Relaxed point defects in MgHg2CdTe4 (I-42m)

Each is one defect in a periodic cell, named by the atoms that it adds and removes. Nearby atoms may have rearranged, and its site needn't be the most stable one. Unless it was free, the lattice is the bulk crystal's, which may come from another functional.

One interstitial Ag atom (AgCd6Hg12Mg6Te24), relaxed in r2SCAN+rVV10 with the lattice free:
49
Lattice="6.5445 6.5388 0 6.5343 -6.5287 0 -9.8015 9.793 -19.4973" pbc="T T T"
Te 1.819 8.009 -17.974
Te -1.766 11.555 -17.974
Te -1.645 4.876 -17.905
Te -4.847 8.149 -17.905
Hg 0.026 9.782 -16.841
Hg -6.513 9.777 -16.324
Hg -3.246 6.513 -16.231
Hg 3.294 6.518 -15.987
Te -1.443 8.263 -14.727
Te 1.496 11.301 -14.727
Te -1.55 1.657 -14.546
Te 1.593 4.839 -14.546
Ag -3.246 6.513 -13.31
Mg 0.02 6.574 -13.014
Cd -3.175 9.765 -13.015
Cd 3.228 9.799 -13.015
Mg 0.033 12.99 -13.014
Te 1.681 1.546 -11.419
Te 4.931 4.91 -11.384
Te -1.639 4.95 -11.419
Te 1.656 8.125 -11.384
Hg 0.021 3.248 -9.786
Hg 0.026 9.782 -9.77
Hg 3.294 6.518 -9.694
Hg 3.289 -0.016 -9.603
Te -1.63 1.632 -8.096
Te 4.937 1.658 -8.066
Te 8.185 4.849 -8.066
Te 1.672 4.865 -8.096
Mg 3.29 3.271 -6.489
Cd 0.049 6.512 -6.483
Cd 6.539 6.523 -6.483
Mg 3.297 9.764 -6.489
Te 4.935 -1.695 -4.92
Te 8.207 1.644 -4.882
Te 1.642 1.663 -4.92
Te 4.914 4.862 -4.882
Hg 3.289 -0.016 -3.375
Hg 3.294 6.518 -3.263
Hg 6.556 -3.28 -3.196
Hg 6.561 3.253 -3.221
Te 1.663 -1.594 -1.664
Te 4.914 1.562 -1.664
Te 8.19 -1.618 -1.582
Te 11.466 1.596 -1.582
Cd 3.28 -3.237 -0.049
Mg 0.046 -0.03 -0.033
Mg 6.531 -0.002 -0.033
Cd 3.297 3.205 -0.049
